Relaxed structures from a DFT study of Cu on Ge's site in Ge4Se3S (P-1)

They can include metastable forms and reference structures, such as a clean host or a free molecule. Learned potentials proposed many of the starting structures, and made any amorphous part.

A periodic cell (CuGe71S18Se54, charge -3), relaxed in r2SCAN+rVV10:
144
Lattice="7.2487 8.5952 -10.8559 7.1351 8.7137 10.8612 10.3895 -8.62 10.8881" pbc="T T T"
S 5.479 6.338 -7.086
Se 7.857 9.242 -7.082
Ge 7.844 6.691 -6.654
Ge 10.387 9.644 -6.711
Ge 7.507 4.624 -4.061
Ge 13.44 4.563 -4.107
Ge 9.982 7.585 -4.13
Ge 12.321 10.409 -4.111
Se 9.102 10.715 -4.092
Se 4.198 4.94 -3.861
Se 10.049 5.031 -3.852
S 6.597 7.685 -3.904
S 11.583 13.699 -3.885
S 12.383 7.961 -3.813
Se 9.445 7.982 -1.673
Se 11.843 10.852 -1.654
Se 4.708 2.111 -1.623
Se 10.574 2.142 -1.636
Se 7.135 4.972 -1.566
Se 12.987 5.041 -1.632
Ge 6.916 7.579 -1.593
Ge 11.766 13.415 -1.578
Ge 12.832 7.591 -1.459
Ge 9.268 10.565 -1.536
Ge 13.937 1.738 -1.42
Ge 2.192 1.81 -1.437
Ge 8.049 1.792 -1.43
Ge 4.626 4.645 -1.351
Ge 10.468 4.675 -1.368
Ge 6.051 1.038 1.348
Ge 11.914 1.024 1.335
Ge 17.769 1.114 1.25
Ge 8.477 3.874 1.448
Ge 10.872 6.778 1.358
Ge 16.771 6.769 1.434
Ge 13.313 9.633 1.446
Ge 15.663 12.559 1.367
Ge 14.386 3.841 1.525
Se 9.411 0.646 1.629
Se 3.54 0.66 1.637
Se 15.291 0.668 1.627
Se 11.825 3.554 1.633
Se 8.357 6.425 1.622
Se 14.247 6.398 1.643
Se 10.782 9.314 1.622
Se 16.641 9.328 1.632
Se 13.15 12.175 1.629
Se 5.949 3.556 1.7
Se 17.706 3.552 1.73
Se 15.561 15.092 1.69
S 7.84 9.315 3.732
S 4.156 -2.257 3.789
S 10.023 -2.263 3.811
Se 6.473 0.666 3.843
S 3.035 3.508 3.77
S 8.933 3.517 3.811
Se 5.388 6.488 3.82
S 13.754 9.267 3.812
Se 10.155 12.237 3.764
Se 12.298 0.669 3.855
S 14.754 3.529 3.853
Se 11.29 6.442 3.858
Se 17.127 6.461 3.902
Se 16.068 12.203 3.861
Ge 6.534 -1.882 4.128
Ge 12.405 -1.878 4.148
Ge 8.998 1.097 4.127
Ge 14.807 1.168 4.144
Ge 11.338 3.886 4.127
Ge 13.832 6.835 4.13
Ge 7.916 6.904 4.103
Ge 16.15 9.628 4.129
Ge 10.216 9.699 4.092
Ge 12.663 12.627 4.108
Cu 17.095 3.923 4.171
Ge 5.435 3.963 4.218
Ge 19.594 6.921 4.185
Ge 19.055 4.294 5.607
Ge 17.172 2.051 5.776
Ge 14.669 -1.105 6.712
Ge 8.678 -1.04 6.743
Ge 11.035 1.778 6.74
Ge 13.526 4.715 6.746
Ge 9.932 7.535 6.745
Ge 18.248 10.434 6.742
Ge 12.392 10.476 6.74
Ge 12.082 -4.028 6.76
Ge 7.533 4.787 6.789
Ge 15.816 7.475 6.755
Se 8.717 -3.596 7.041
Se 7.603 2.217 7.003
Se 13.542 2.158 7.034
Se 12.458 7.929 7.021
Se 18.339 7.904 7.045
Se 6.62 7.978 7
S 11.062 -0.662 7.072
S 9.975 5.129 7.067
S 14.753 10.864 7.073
S 20.639 10.852 7.075
S 15.867 5.098 7.152
Se 16.499 2.173 9.139
Se 9.219 -6.473 9.24
Se 11.637 -3.569 9.249
Se 8.118 -0.68 9.214
Se 14.07 -0.726 9.213
Se 10.535 2.221 9.228
Se 18.852 5.003 9.172
Se 12.94 5.056 9.237
Se 21.266 7.919 9.235
Se 9.507 7.993 9.247
Se 7.119 5.085 9.284
Se 15.375 7.966 9.25
Ge 11.546 -1.011 9.435
Ge 10.405 4.769 9.424
Ge 14.074 1.824 9.54
Ge 8.026 1.862 9.489
Ge 6.997 7.613 9.507
Ge 12.876 7.58 9.523
Ge 9.126 -3.937 9.564
Ge 16.403 4.639 9.562
Ge 18.758 7.45 9.558
Ge 20.094 4.005 12.089
Ge 12.893 -4.699 12.218
Ge 15.327 -1.828 12.19
Ge 17.75 1.078 12.218
Ge 14.29 3.955 12.187
Ge 11.912 1.071 12.285
Ge 10.823 6.825 12.285
Ge 16.724 6.814 12.28
Ge 22.597 6.839 12.28
Se 12.824 -2.173 12.511
Se 15.245 0.713 12.505
Se 11.769 3.614 12.48
Se 17.605 3.614 12.51
Se 14.204 6.485 12.499
Se 20.065 6.517 12.504
S 12.339 0.768 14.668
Se 14.691 3.626 14.717
Ge 14.726 1.079 15.009
Ge 11.337 4.023 14.977
Ge 17.218 4.031 15.013
Ge 14.481 -1.205 17.586
Ge 16.895 1.88 17.613
S 19.272 2.269 17.941

A periodic cell (CuGe31S8Se24, charge -1), relaxed in r2SCAN+rVV10:
64
Lattice="-11.7588 0.0165 -0.0215 3.5389 -2.9523 -10.8487 -3.7098 -11.5476 0.0072" pbc="T T T"
Ge -11.777 -13.306 -9.626
Ge -5.855 -13.473 -9.521
Ge -9.419 -10.569 -9.518
Ge -6.945 -7.694 -9.513
Ge -1.022 -7.705 -9.463
Ge -3.422 -10.619 -9.362
Ge -4.473 -4.846 -9.436
Ge 1.395 -4.762 -9.431
Se -8.352 -13.859 -9.252
Se -5.976 -10.941 -9.276
Se -1.119 -5.138 -9.255
Se -2.497 -13.782 -9.209
Se -0.118 -10.878 -9.192
Se -3.536 -8.066 -9.226
Se -9.445 -8.026 -9.223
Se -6.991 -5.164 -9.221
S -8.898 -10.945 -7.134
S -4.014 -5.202 -7.065
S -9.906 -5.109 -7.079
Se -7.608 -2.157 -7.103
S -3.265 -10.96 -7.012
Se -6.487 -8.04 -7.019
Se -0.599 -7.861 -6.984
Se -1.738 -2.26 -7.027
Ge -8.819 -13.324 -6.766
Ge -6.487 -10.609 -6.788
Ge -1.615 -4.83 -6.756
Ge -7.533 -4.679 -6.75
Ge -2.952 -13.293 -6.691
Ge -3.969 -7.619 -6.743
Ge -9.879 -7.536 -6.714
Cu -1.783 -9.658 -6.079
Ge -10.203 -9.71 -4.157
Ge -7.825 -6.941 -4.152
Ge -11.306 -3.949 -4.157
Ge -3.108 -1.191 -4.164
Ge -8.99 -1.134 -4.2
Ge -4.437 -9.724 -4.09
Ge -2.058 -6.874 -4.113
Ge -5.393 -4.03 -4.144
Se -10.173 -12.269 -3.861
Se -4.315 -12.278 -3.813
S -7.831 -9.356 -3.772
S -2.032 -9.31 -3.815
Se -11.273 -6.487 -3.845
S -3.017 -3.602 -3.768
S -8.914 -3.534 -3.829
Se -5.345 -6.537 -3.729
Se -10.744 -9.348 -1.663
Se -8.324 -6.448 -1.659
Se -11.814 -3.577 -1.653
Se -5.95 -3.591 -1.666
Se -9.41 -0.686 -1.676
Se -3.544 -0.696 -1.651
Se -4.859 -9.417 -1.591
Se -2.396 -6.471 -1.601
Ge -13.23 -9.727 -1.376
Ge -7.387 -9.721 -1.372
Ge -8.459 -3.923 -1.444
Ge -2.573 -3.937 -1.379
Ge -6.043 -1.069 -1.364
Ge -10.824 -6.809 -1.329
Ge -0.149 -1.068 -1.303
Ge -4.848 -6.917 -1.072

A periodic cell (CuGe31S8Se24, charge +1), relaxed in r2SCAN+rVV10:
64
Lattice="-11.7588 0.0165 -0.0215 3.5389 -2.9523 -10.8487 -3.7098 -11.5476 0.0072" pbc="T T T"
Ge -5.863 -13.511 -9.626
Ge -6.968 -7.718 -9.552
Ge -11.777 -13.294 -9.55
Ge -9.423 -10.6 -9.452
Ge -3.423 -10.621 -9.49
Ge -1.003 -7.705 -9.549
Ge -4.51 -4.877 -9.519
Ge 1.419 -4.757 -9.462
Se -5.977 -10.964 -9.406
Se -3.53 -8.068 -9.387
Se -1.101 -5.15 -9.371
Se -8.374 -13.879 -9.314
Se -2.48 -13.784 -9.208
Se -9.44 -8.068 -9.168
Se -7.013 -5.193 -9.201
Se -0.079 -10.913 -8.971
S -8.79 -11.016 -7.127
S -3.244 -10.95 -7.142
Se -6.421 -8.12 -7.068
Se -0.603 -7.931 -7.085
S -3.973 -5.276 -7.137
S -9.926 -5.107 -7.101
Se -1.746 -2.304 -7.112
Se -7.589 -2.211 -7.077
Ge -6.348 -10.697 -6.915
Ge -3.955 -7.659 -6.927
Ge -1.572 -4.907 -6.869
Ge -5.064 -1.846 -6.824
Ge -2.985 -13.284 -6.683
Ge -9.908 -7.515 -6.653
Ge -7.552 -4.725 -6.727
Cu -2.221 -9.318 -6.085
Ge -10.199 -9.734 -4.215
Ge -7.845 -6.96 -4.203
Ge -5.364 -3.992 -4.216
Ge -3.075 -1.166 -4.204
Ge -8.984 -1.128 -4.214
Ge -4.463 -9.694 -4.058
Ge -2.084 -6.838 -4.07
Ge 0.441 -3.954 -4.145
Se -10.158 -12.283 -3.915
Se -4.282 -12.257 -3.854
Se -11.29 -6.486 -3.881
Se -5.32 -6.547 -3.889
S -8.926 -3.537 -3.861
S -7.821 -9.366 -3.836
S -2.067 -9.268 -3.795
S -2.99 -3.581 -3.814
Se -10.739 -9.374 -1.717
Se -8.317 -6.478 -1.721
Se -11.824 -3.564 -1.657
Se -5.929 -3.6 -1.745
Se -9.406 -0.709 -1.685
Se -3.526 -0.688 -1.709
Se -4.88 -9.334 -1.572
Se -2.452 -6.441 -1.576
Ge -8.441 -3.939 -1.494
Ge -13.214 -9.753 -1.37
Ge -7.4 -9.707 -1.436
Ge -10.819 -6.836 -1.382
Ge -4.963 -6.795 -1.35
Ge -2.586 -3.905 -1.431
Ge -6.026 -1.071 -1.425
Ge -0.153 -1.057 -1.355

A periodic cell (CuGe31S8Se24, charge +1), relaxed in r2SCAN+rVV10:
64
Lattice="-11.7588 0.0165 -0.0215 3.5389 -2.9523 -10.8487 -3.7098 -11.5476 0.0072" pbc="T T T"
Ge -5.854 -13.486 -9.592
Ge -11.795 -13.301 -9.544
Ge -9.444 -10.589 -9.458
Ge -6.983 -7.708 -9.544
Ge -4.517 -4.858 -9.491
Ge -3.381 -10.616 -9.362
Ge -1.002 -7.733 -9.409
Ge 1.399 -4.78 -9.396
Se -8.369 -13.853 -9.307
Se -5.938 -10.951 -9.344
Se -3.511 -8.083 -9.273
Se -1.108 -5.179 -9.271
Se -2.493 -13.802 -9.161
Se -9.474 -8.049 -9.165
Se -7.033 -5.178 -9.192
Se -0.089 -10.922 -8.92
S -8.823 -10.998 -7.109
Se -6.468 -8.089 -7.053
S -4.03 -5.217 -7.115
S -9.917 -5.129 -7.052
Se -1.757 -2.27 -7.079
Se -7.588 -2.206 -7.059
S -3.23 -10.959 -7.016
Ge -6.413 -10.647 -6.861
Se -0.601 -7.895 -6.948
Ge -8.781 -13.381 -6.819
Ge -3.972 -7.625 -6.78
Ge -1.648 -4.835 -6.768
Ge -9.88 -7.548 -6.65
Ge -7.545 -4.725 -6.721
Ge -2.986 -13.305 -6.636
Cu -1.757 -9.699 -6.004
Ge -10.188 -9.708 -4.156
Ge -7.856 -6.927 -4.158
Ge -5.382 -3.97 -4.176
Ge -3.085 -1.166 -4.179
Ge -8.986 -1.128 -4.172
Ge -4.413 -9.712 -4.064
Ge -2.038 -6.872 -4.084
Ge -11.305 -3.942 -4.134
Se -10.165 -12.261 -3.882
Se -5.336 -6.519 -3.852
Se -4.293 -12.266 -3.805
S -7.805 -9.34 -3.807
S -2.009 -9.314 -3.772
Se -11.272 -6.486 -3.819
S -3.001 -3.581 -3.782
S -8.918 -3.533 -3.824
Se -10.716 -9.368 -1.66
Se -8.303 -6.461 -1.664
Se -5.928 -3.578 -1.697
Se -3.524 -0.675 -1.683
Se -4.865 -9.339 -1.575
Se -2.45 -6.454 -1.58
Se -11.831 -3.568 -1.623
Se -9.401 -0.712 -1.646
Ge -7.388 -9.694 -1.417
Ge -8.438 -3.922 -1.447
Ge -2.591 -3.917 -1.401
Ge -6.022 -1.049 -1.391
Ge -13.198 -9.75 -1.334
Ge -10.799 -6.829 -1.309
Ge -4.958 -6.802 -1.325
Ge -0.149 -1.063 -1.304

A periodic cell (CuGe31S8Se24, charge -3), relaxed in r2SCAN+rVV10:
64
Lattice="-11.7588 0.0165 -0.0215 3.5389 -2.9523 -10.8487 -3.7098 -11.5476 0.0072" pbc="T T T"
Ge -11.767 -13.314 -9.642
Ge -5.842 -13.464 -9.498
Ge -9.379 -10.558 -9.525
Ge -6.96 -7.652 -9.535
Ge -0.973 -7.74 -9.367
Ge -4.512 -4.834 -9.441
Ge 1.395 -4.744 -9.396
Se -8.36 -13.845 -9.262
Se -2.492 -13.761 -9.187
Se -5.912 -10.942 -9.228
Se -0.064 -10.887 -9.191
Ge -3.315 -10.646 -9.214
Se -3.495 -8.086 -9.18
Se -9.44 -8.019 -9.187
Se -1.113 -5.155 -9.209
Se -7.016 -5.131 -9.2
S -8.858 -10.933 -7.126
S -4.019 -5.174 -7.074
Se -7.628 -2.142 -7.086
Se -6.491 -8.029 -7.043
S -9.934 -5.088 -7.047
Se -1.744 -2.256 -7.009
S -3.032 -10.9 -6.875
Se -0.619 -7.987 -6.896
Ge -8.818 -13.318 -6.757
Ge -6.467 -10.583 -6.753
Ge -3.974 -7.59 -6.719
Ge -1.618 -4.807 -6.716
Ge -2.927 -13.266 -6.634
Ge -9.911 -7.541 -6.633
Ge -7.57 -4.659 -6.642
Cu -1.112 -10.121 -5.579
Ge -12.566 -12.299 -4.589
Ge -10.649 -9.985 -4.558
Ge -11.175 -3.994 -4.2
Ge -7.814 -7.069 -4.098
Ge -2.122 -6.785 -4.075
Ge -5.429 -4.009 -4.107
Ge -3.187 -1.12 -4.105
Ge -4.697 -9.6 -4.045
Se -10.13 -12.381 -3.95
Se -11.303 -6.519 -3.859
S -8.863 -3.842 -3.883
Se -4.417 -12.183 -3.842
S -7.579 -9.404 -3.794
S -3.052 -3.545 -3.771
S -2.233 -9.133 -3.718
Se -5.322 -6.504 -3.704
Se -10.857 -9.442 -1.925
Se -9.454 -0.562 -1.946
Se -11.796 -3.538 -1.695
Se -8.302 -6.605 -1.598
Se -2.395 -6.362 -1.566
Ge -8.522 -4.032 -1.583
Se -5.983 -3.609 -1.645
Se -3.624 -0.681 -1.613
Ge -7.468 -9.644 -1.468
Se -4.885 -9.373 -1.509
Ge -13.32 -9.656 -1.436
Ge -10.817 -6.964 -1.399
Ge -2.553 -3.826 -1.406
Ge -6.136 -1.061 -1.412
Ge -0.116 -1.024 -1.402
Ge -4.852 -6.865 -1.084

A periodic cell (CuGe31S8Se24, atomic moments summing to 0.7 μB), relaxed in r2SCAN+rVV10:
64
Lattice="-11.7588 0.0165 -0.0215 3.5389 -2.9523 -10.8487 -3.7098 -11.5476 0.0072" pbc="T T T"
Ge -5.849 -13.492 -9.57
Ge -11.764 -13.318 -9.576
Ge -9.407 -10.605 -9.473
Ge -6.94 -7.724 -9.522
Ge -0.992 -7.727 -9.473
Ge -4.481 -4.87 -9.471
Ge -3.394 -10.636 -9.389
Ge 1.419 -4.782 -9.43
Se -8.353 -13.874 -9.28
Se -5.956 -10.96 -9.315
Se -3.505 -8.091 -9.268
Se -1.091 -5.166 -9.28
Se -2.474 -13.806 -9.196
Se -9.435 -8.065 -9.196
Se -6.993 -5.194 -9.207
Se -0.074 -10.923 -9.043
S -8.841 -10.992 -7.117
S -3.998 -5.234 -7.1
S -9.896 -5.136 -7.08
Se -1.728 -2.286 -7.067
Se -7.584 -2.21 -7.077
S -3.233 -10.978 -7.038
Se -6.449 -8.086 -7.037
Se -0.579 -7.901 -6.998
Ge -8.783 -13.376 -6.788
Ge -6.423 -10.651 -6.821
Ge -3.938 -7.646 -6.782
Ge -1.608 -4.855 -6.781
Ge -2.955 -13.316 -6.677
Ge -9.865 -7.558 -6.687
Ge -7.522 -4.729 -6.735
Cu -1.777 -9.675 -6.067
Ge -10.19 -9.732 -4.173
Ge -7.848 -6.949 -4.158
Ge -11.285 -3.965 -4.159
Ge -5.381 -3.998 -4.16
Ge -3.086 -1.181 -4.177
Ge -8.974 -1.149 -4.202
Ge -4.416 -9.728 -4.09
Ge -2.037 -6.888 -4.108
Se -10.154 -12.29 -3.873
Se -4.291 -12.277 -3.821
S -7.815 -9.366 -3.797
S -2.01 -9.327 -3.809
Se -11.264 -6.503 -3.835
Se -5.341 -6.534 -3.817
S -8.896 -3.55 -3.827
S -3.001 -3.593 -3.789
Se -10.725 -9.382 -1.671
Se -8.304 -6.475 -1.662
Se -11.814 -3.589 -1.655
Se -5.93 -3.599 -1.683
Se -9.393 -0.716 -1.675
Se -3.521 -0.695 -1.675
Se -4.853 -9.374 -1.599
Se -2.422 -6.47 -1.606
Ge -13.208 -9.758 -1.372
Ge -7.377 -9.717 -1.402
Ge -8.439 -3.941 -1.443
Ge -2.575 -3.933 -1.407
Ge -6.018 -1.073 -1.374
Ge -10.8 -6.847 -1.32
Ge -4.918 -6.844 -1.262
Ge -0.136 -1.08 -1.32

A periodic cell (CuGe31S8Se24, charge +1), relaxed in HSE06:
64
Lattice="-11.7588 0.0165 -0.0215 3.5389 -2.9523 -10.8487 -3.7098 -11.5476 0.0072" pbc="T T T"
Ge -5.922 -13.44 -9.55
Ge -11.741 -13.439 -9.477
Ge -6.984 -7.668 -9.498
Ge -1.059 -7.632 -9.466
Ge -9.293 -10.587 -9.392
Ge -3.506 -10.596 -9.413
Ge -4.552 -4.807 -9.447
Ge 1.369 -4.777 -9.416
Se -6.038 -10.903 -9.281
Se -3.571 -8.042 -9.274
Se -1.159 -5.106 -9.287
Se -8.417 -13.812 -9.227
Se -2.472 -13.802 -9.228
Se 0.01 -10.988 -9.193
Se -9.47 -8.06 -9.192
Se -7.061 -5.138 -9.16
Cu -1.129 -10.168 -7.276
S -3.178 -10.965 -7.058
S -4.058 -5.179 -7.088
S -9.956 -5.129 -7.073
Se -1.764 -2.244 -7.052
S -8.852 -10.952 -7.045
Se -6.518 -8.025 -7.01
Se -0.637 -7.904 -6.97
Se -7.624 -2.196 -7.004
Ge -6.46 -10.574 -6.784
Ge -3.998 -7.591 -6.782
Ge -1.681 -4.788 -6.792
Ge -8.808 -13.351 -6.724
Ge -2.975 -13.309 -6.709
Ge -9.911 -7.535 -6.687
Ge -7.593 -4.726 -6.678
Ge -10.201 -9.689 -4.094
Ge -4.313 -9.738 -4.131
Ge -2 -6.964 -4.143
Ge -7.877 -6.921 -4.122
Ge -5.4 -3.962 -4.134
Ge -11.31 -3.944 -4.116
Ge -3.09 -1.161 -4.145
Ge -9.011 -1.133 -4.109
Se -5.351 -6.506 -3.867
Se -4.279 -12.291 -3.831
Se -10.187 -12.249 -3.845
S -1.938 -9.361 -3.754
S -7.816 -9.325 -3.798
Se -11.246 -6.5 -3.835
S -3.018 -3.567 -3.791
S -8.934 -3.542 -3.793
Se -5.947 -3.583 -1.661
Se -3.525 -0.678 -1.657
Se -10.748 -9.355 -1.614
Se -4.851 -9.361 -1.643
Se -8.319 -6.459 -1.623
Se -2.441 -6.459 -1.631
Se -11.844 -3.57 -1.618
Se -9.427 -0.682 -1.607
Ge -13.277 -9.686 -1.415
Ge -7.367 -9.69 -1.431
Ge -4.933 -6.834 -1.363
Ge -8.463 -3.921 -1.426
Ge -2.6 -3.937 -1.426
Ge -6.027 -1.05 -1.363
Ge -10.823 -6.826 -1.335
Ge -0.168 -1.055 -1.339

A periodic cell (CuGe31S8Se24, net moment 1 μB), relaxed in HSE06:
64
Lattice="-11.7588 0.0165 -0.0215 3.5389 -2.9523 -10.8487 -3.7098 -11.5476 0.0072" pbc="T T T"
Ge -11.736 -13.431 -9.523
Ge -5.905 -13.435 -9.528
Ge -6.961 -7.665 -9.5
Ge -1.047 -7.635 -9.452
Ge -9.285 -10.581 -9.425
Ge -3.49 -10.605 -9.381
Ge -4.532 -4.807 -9.436
Ge 1.364 -4.776 -9.422
Se -1.164 -5.105 -9.255
Se -8.395 -13.818 -9.216
Se -2.473 -13.798 -9.221
Se 0.008 -10.971 -9.246
Se -6.02 -10.901 -9.25
Se -9.451 -8.049 -9.21
Se -3.557 -8.048 -9.238
Se -7.043 -5.137 -9.182
Cu -1.104 -10.183 -7.303
S -8.861 -10.936 -7.065
S -4.053 -5.177 -7.08
S -9.942 -5.124 -7.081
S -3.159 -10.969 -7.031
Se -6.514 -8.011 -7.011
Se -0.621 -7.912 -6.961
Se -7.622 -2.189 -7.037
Se -1.759 -2.238 -7.037
Ge -6.474 -10.56 -6.757
Ge -3.993 -7.588 -6.755
Ge -1.675 -4.778 -6.768
Ge -8.817 -13.333 -6.722
Ge -2.961 -13.314 -6.712
Ge -9.899 -7.534 -6.712
Ge -7.579 -4.717 -6.703
Ge -2 -6.965 -4.156
Ge -4.325 -9.75 -4.135
Ge -10.209 -9.691 -4.106
Ge -7.884 -6.924 -4.131
Ge -11.31 -3.953 -4.128
Ge -5.417 -3.969 -4.126
Ge -3.105 -1.165 -4.141
Ge -9.017 -1.14 -4.126
Se -10.193 -12.253 -3.839
Se -4.298 -12.297 -3.823
S -1.95 -9.362 -3.764
S -7.829 -9.328 -3.787
Se -11.247 -6.501 -3.837
Se -5.365 -6.506 -3.836
S -3.039 -3.568 -3.782
S -8.934 -3.545 -3.794
Se -5.962 -3.582 -1.651
Se -3.544 -0.679 -1.651
Se -10.759 -9.353 -1.629
Se -4.859 -9.375 -1.649
Se -8.33 -6.451 -1.633
Se -2.441 -6.467 -1.647
Se -11.844 -3.576 -1.64
Se -9.435 -0.677 -1.629
Ge -13.286 -9.683 -1.425
Ge -7.377 -9.695 -1.421
Ge -8.476 -3.92 -1.425
Ge -2.601 -3.946 -1.415
Ge -6.044 -1.051 -1.357
Ge -10.831 -6.824 -1.334
Ge -4.929 -6.849 -1.326
Ge -0.173 -1.062 -1.328

A periodic cell (CuGe31S8Se24, charge -1), relaxed in HSE06:
64
Lattice="-11.7588 0.0165 -0.0215 3.5389 -2.9523 -10.8487 -3.7098 -11.5476 0.0072" pbc="T T T"
Ge -11.741 -13.439 -9.585
Ge -5.884 -13.43 -9.498
Ge -9.279 -10.574 -9.476
Ge -6.953 -7.667 -9.493
Se 0.004 -10.964 -9.376
Ge -1.029 -7.647 -9.388
Ge -4.513 -4.812 -9.418
Ge 1.354 -4.762 -9.412
Ge -3.458 -10.618 -9.312
Se -8.375 -13.824 -9.216
Se -2.49 -13.78 -9.215
Se -5.999 -10.898 -9.23
Se -3.544 -8.052 -9.202
Se -9.447 -8.033 -9.227
Se -7.027 -5.142 -9.201
Se -1.165 -5.1 -9.218
Cu -1.094 -10.2 -7.437
S -8.878 -10.928 -7.096
S -4.057 -5.179 -7.062
S -9.942 -5.117 -7.079
Se -7.628 -2.177 -7.076
S -3.15 -10.94 -6.967
Se -6.513 -8.004 -7.003
Se -1.761 -2.227 -7.013
Se -0.625 -7.922 -6.908
Ge -8.834 -13.318 -6.73
Ge -2.952 -13.29 -6.708
Ge -6.496 -10.556 -6.746
Ge -3.992 -7.591 -6.733
Ge -9.904 -7.54 -6.732
Ge -1.675 -4.768 -6.738
Ge -7.576 -4.701 -6.729
Ge -4.324 -9.768 -4.165
Ge -1.984 -6.977 -4.19
Ge -10.22 -9.682 -4.106
Ge -7.879 -6.916 -4.134
Ge -11.311 -3.956 -4.141
Ge -5.433 -3.983 -4.121
Ge -3.115 -1.173 -4.143
Ge -9.024 -1.142 -4.136
Se -4.309 -12.307 -3.816
Se -10.201 -12.248 -3.837
S -1.953 -9.372 -3.771
S -7.843 -9.321 -3.772
Se -11.234 -6.494 -3.835
Se -5.37 -6.507 -3.801
S -3.058 -3.573 -3.775
S -8.935 -3.543 -3.797
Se -4.86 -9.402 -1.67
Se -2.425 -6.478 -1.673
Se -11.84 -3.589 -1.652
Se -10.768 -9.351 -1.627
Se -8.335 -6.441 -1.634
Se -5.971 -3.571 -1.646
Se -9.445 -0.671 -1.639
Se -3.563 -0.682 -1.647
Ge -13.294 -9.678 -1.428
Ge -7.377 -9.701 -1.411
Ge -2.594 -3.961 -1.409
Ge -8.481 -3.915 -1.427
Ge -6.062 -1.046 -1.354
Ge -4.898 -6.885 -1.273
Ge -10.832 -6.82 -1.325
Ge -0.177 -1.076 -1.313

A periodic cell (CuGe31S8Se24, charge -2, net moment 1 μB), relaxed in HSE06:
64
Lattice="-11.7588 0.0165 -0.0215 3.5389 -2.9523 -10.8487 -3.7098 -11.5476 0.0072" pbc="T T T"
Ge -11.839 -13.264 -9.724
Ge -5.954 -13.357 -9.578
Ge -9.438 -10.533 -9.496
Ge -6.963 -7.646 -9.506
Ge -1.026 -7.692 -9.384
Ge -4.566 -4.771 -9.442
Ge 1.36 -4.763 -9.401
Ge -3.451 -10.595 -9.289
Se -8.427 -13.79 -9.15
Se -2.533 -13.778 -9.196
Se -9.463 -8.005 -9.17
Se -3.538 -8.048 -9.164
Se -1.147 -5.138 -9.193
Se -6.01 -10.868 -9.127
Se -7.054 -5.127 -9.122
Se -0.095 -10.89 -9.036
S -4.034 -5.154 -7.077
Se -7.574 -2.261 -7.06
S -8.848 -10.961 -7.011
S -3.083 -10.919 -6.953
Se -6.488 -7.981 -7.002
S -9.97 -5.117 -7.034
Se -1.756 -2.224 -7.046
Se -0.653 -7.967 -6.91
Ge -3.008 -13.258 -6.726
Ge -3.967 -7.553 -6.692
Ge -9.966 -7.508 -6.677
Ge -1.653 -4.765 -6.715
Ge -6.409 -10.494 -6.597
Cu -0.77 -10.464 -6.565
Ge -7.603 -4.782 -6.583
Ge -5.046 -1.859 -6.641
Ge -10.336 -10.199 -5.133
Ge -12.376 -12.629 -4.957
Ge -7.877 -7.018 -4.107
Ge -11.263 -4.023 -4.145
Ge -5.414 -3.968 -4.077
Ge -3.085 -1.115 -4.073
Se -10.05 -12.425 -3.995
Ge -4.349 -9.701 -4.001
Ge -2.001 -6.964 -4.049
S -7.707 -9.357 -3.88
S -8.919 -3.67 -3.938
Se -11.252 -6.556 -3.768
Se -5.349 -6.489 -3.759
Se -4.3 -12.248 -3.734
S -3.046 -3.531 -3.722
S -1.992 -9.321 -3.624
Se -9.385 -0.67 -1.736
Ge -7.486 -9.61 -1.552
Se -10.742 -9.425 -1.643
Se -8.319 -6.5 -1.613
Se -2.439 -6.41 -1.556
Ge -8.543 -3.922 -1.598
Se -11.782 -3.581 -1.633
Se -6.014 -3.539 -1.64
Se -3.619 -0.622 -1.617
Se -4.894 -9.324 -1.522
Ge -2.543 -3.88 -1.368
Ge -6.137 -0.973 -1.433
Ge -13.182 -9.768 -1.278
Ge -10.802 -6.966 -1.265
Ge -4.942 -6.793 -1.25
Ge -0.031 -1.07 -1.264

A periodic cell (CuGe31S8Se24, charge -3), relaxed in HSE06:
64
Lattice="-11.7588 0.0165 -0.0215 3.5389 -2.9523 -10.8487 -3.7098 -11.5476 0.0072" pbc="T T T"
Ge -11.828 -13.267 -9.743
Ge -5.969 -13.36 -9.592
Ge -9.423 -10.524 -9.518
Ge -6.983 -7.628 -9.494
Ge -4.598 -4.771 -9.456
Ge -1.017 -7.664 -9.386
Ge 1.364 -4.748 -9.388
Ge -3.455 -10.601 -9.312
Se -8.44 -13.796 -9.151
Se -2.529 -13.768 -9.229
Se -3.527 -8.05 -9.174
Se -1.149 -5.115 -9.198
Se -6.014 -10.868 -9.134
Se -0.092 -10.876 -9.14
Se -9.464 -8.007 -9.145
Se -7.074 -5.117 -9.089
S -4.039 -5.167 -7.082
Se -7.589 -2.224 -7.068
S -8.874 -10.966 -7.047
S -3.082 -10.921 -6.99
Se -6.483 -7.991 -6.993
S -10.009 -5.053 -7.018
Se -1.792 -2.224 -7.05
Se -0.65 -7.963 -6.916
Ge -3.021 -13.272 -6.733
Cu -0.738 -10.5 -6.672
Ge -3.958 -7.563 -6.699
Ge -1.666 -4.759 -6.717
Ge -6.446 -10.506 -6.612
Ge -9.967 -7.475 -6.611
Ge -5.059 -1.842 -6.642
Ge -7.657 -4.727 -6.528
Ge -10.48 -10.187 -5.242
Ge -12.358 -12.417 -5.093
Ge -6.807 -12.641 -4.059
Ge -7.842 -7.053 -4.061
Ge -1.981 -7.001 -4.052
Ge -11.207 -4.074 -4.131
Ge -5.432 -3.955 -4.071
Se -10.079 -12.354 -4.03
Ge -4.334 -9.704 -3.993
S -8.898 -3.814 -3.891
S -7.577 -9.361 -3.821
Se -11.246 -6.606 -3.761
Se -5.326 -6.469 -3.753
Se -4.307 -12.244 -3.734
S -3.064 -3.513 -3.726
S -1.961 -9.348 -3.6
Se -10.731 -9.447 -1.558
Se -8.279 -6.574 -1.555
Se -2.412 -6.407 -1.562
Ge -8.544 -4.004 -1.594
Se -11.79 -3.584 -1.623
Se -6.028 -3.525 -1.642
Se -9.4 -0.682 -1.642
Se -3.643 -0.651 -1.611
Ge -7.431 -9.627 -1.521
Se -4.844 -9.326 -1.504
Ge -6.177 -0.952 -1.476
Ge -2.545 -3.879 -1.378
Ge -0.049 -1.075 -1.252
Ge -13.18 -9.779 -1.24
Ge -10.773 -6.99 -1.243
Ge -4.904 -6.794 -1.246
